Relaxed structures from a DFT study of CoB (Pnma)

They can include metastable forms and reference structures, such as a clean host or a free molecule. Learned potentials proposed many of the starting structures, and made any amorphous part.

A crystal (CoB), relaxed in rev-vdW-DF2:
{"group": "Pnma", "cell": {"a": 5.145, "b": 3.057, "c": 3.901}, "sites": [["B", "4c", 0.0321, 0.25, 0.3753], ["Co", "4c", 0.1766, 0.25, 0.8731]]}
